Relaxed surfaces of B2SBa (P4/mmm)

Miller indices refer to the conventional cell with roughly a = 4.3 Å, c = 35.7 Å. A slab's termination, or an adsorbate's site, needn't be the most stable one. Unless it was free, the lattice is the bulk crystal's, which may come from another functional.

A (201) slab (90 B, 45 Ba and 45 S atoms), relaxed in r2SCAN+rVV10 with the first 78 atoms held:
180
Lattice="4.3342 0 0 0 71.6527 0 0 0 28.6647" pbc="T T F"
Ba 0 46.409 12.013
S 2.167 11.243 12.053
B 2.167 62.588 12.112
Ba 2.167 14.275 12.236
S 0 49.995 12.23
B 0 71.206 12.226
S 2.167 17.454 12.429
Ba 0 53.281 12.429
Ba 2.167 20.634 12.622
B 0 35.355 12.632
S 0 56.566 12.628
B 2.167 43.974 12.746
S 2.167 23.666 12.805
Ba 0 60.153 12.845
B 2.167 25.528 12.918
B 0.879 26.708 12.99
B 3.455 26.708 12.99
B 2.167 27.899 13.062
Ba 0 64.843 13.13
B 2.167 8.123 13.154
S 2.167 29.767 13.175
S 0 68.069 13.325
Ba 2.167 32.991 13.371
B 0 69.937 13.438
B 1.287 71.128 13.511
B 3.048 71.128 13.511
B 0 0.667 13.583
S 0 2.535 13.696
Ba 2.167 37.613 13.651
S 2.167 40.837 13.846
Ba 0 5.761 13.891
B 2.167 62.482 13.867
B 2.167 42.705 13.959
B 0.879 43.896 14.031
B 3.455 43.896 14.031
B 2.167 45.076 14.103
Ba 0 10.451 14.176
S 2.167 46.938 14.216
B 2.167 26.63 14.275
S 0 14.038 14.393
B 0 35.249 14.389
Ba 2.167 49.97 14.399
Ba 0 17.323 14.592
S 2.167 53.15 14.592
S 0 20.609 14.791
Ba 2.167 56.329 14.785
B 0 71.051 14.795
B 2.167 8.016 14.909
Ba 0 24.195 15.009
S 2.167 59.361 14.969
B 2.167 61.223 15.081
B 0.879 62.404 15.153
B 3.455 62.404 15.153
B 2.167 63.594 15.225
Ba 0 28.885 15.293
B 2.167 43.818 15.317
S 2.167 65.463 15.338
S 0 32.111 15.488
Ba 2.167 68.687 15.534
B 0 33.98 15.601
B 1.287 35.171 15.674
B 3.048 35.171 15.674
B 0 36.362 15.746
Ba 2.167 1.655 15.814
S 0 38.231 15.859
S 2.167 4.879 16.009
B 2.167 26.524 16.03
B 2.167 6.748 16.122
Ba 0 41.457 16.055
B 0.879 7.938 16.194
B 3.455 7.938 16.194
B 2.167 9.118 16.266
Ba 0 46.146 16.339
S 2.167 10.98 16.379
B 2.167 62.326 16.438
Ba 2.167 14.013 16.563
S 0 49.733 16.556
B 0 70.944 16.552
B 0 71.454 8.304
B 2.167 44.21 8.835
Ba 0 65.041 9.01
S 0 68.269 9.041
B 0 70.087 9.176
B 0 1.051 9.34
B 1.327 71.398 9.286
B 3.007 71.398 9.286
S 0 2.879 9.41
Ba 2.167 37.819 9.537
S 2.167 41.023 9.57
Ba 0 6.04 9.697
B 2.167 42.844 9.706
B 2.167 62.803 9.701
B 0.841 44.16 9.818
B 3.493 44.16 9.818
B 2.167 45.452 9.877
S 2.167 47.279 9.947
Ba 0 10.925 9.963
S 0 14.325 10.041
Ba 2.167 50.313 10.143
B 0 35.576 10.229
Ba 0 17.546 10.262
S 2.167 53.432 10.259
S 0 20.957 10.422
Ba 2.167 56.568 10.51
B 0 71.325 10.469
B 2.167 8.316 10.567
S 2.167 59.603 10.644
Ba 0 24.081 10.732
B 2.167 61.457 10.735
B 0.868 62.674 10.871
B 3.466 62.674 10.871
B 2.167 44.081 10.997
B 2.167 63.905 11.009
S 2.167 65.756 11.044
Ba 0 29.16 11.124
S 0 32.362 11.211
Ba 2.167 68.939 11.181
B 0 34.217 11.257
B 1.299 35.445 11.4
B 3.035 35.445 11.4
Ba 2.167 1.941 11.462
B 0 36.674 11.541
S 2.167 5.179 11.646
S 0 38.524 11.594
B 2.167 26.779 11.714
Ba 0 41.71 11.702
B 2.167 7.047 11.789
B 0.879 8.224 11.86
B 3.455 8.224 11.86
B 2.167 9.379 11.945
S 2.167 17.088 16.878
Ba 0 52.998 16.899
B 0 35.092 16.955
B 2.167 43.705 17.064
S 0 56.208 17.111
Ba 2.167 20.279 17.243
S 2.167 23.389 17.193
B 2.167 25.242 17.158
Ba 0 59.873 17.239
B 0.874 26.468 17.267
B 3.46 26.468 17.267
B 2.167 27.684 17.401
B 2.167 7.861 17.484
S 2.167 29.542 17.451
Ba 2.167 32.649 17.533
Ba 0 64.595 17.48
S 0 67.777 17.621
B 0 69.627 17.654
Ba 2.167 37.415 17.821
B 1.3 70.86 17.79
B 3.034 70.86 17.79
B 0 0.441 17.928
S 0 2.291 18
Ba 0 5.49 18.079
S 2.167 40.498 18.111
B 2.167 42.326 18.19
B 0.842 43.638 18.244
B 3.492 43.638 18.244
B 2.167 62.214 18.193
B 2.167 44.925 18.344
Ba 0 10.443 18.447
B 2.167 26.353 18.47
S 2.167 46.747 18.498
S 0 13.481 18.712
Ba 2.167 49.743 18.678
Ba 0 16.833 19.041
S 2.167 52.837 19.038
B 0 70.74 18.952
Ba 0 24.397 19.248
B 2.167 43.568 19.227
Ba 2.167 55.977 19.163
S 0 19.752 19.256
S 2.167 59.022 19.288
B 2.167 60.854 19.327
B 0.842 62.144 19.375
B 3.493 62.144 19.375
B 2.167 63.46 19.482
S 2.167 65.28 19.607
Ba 2.167 68.486 19.647
B 2.167 62.103 20.362
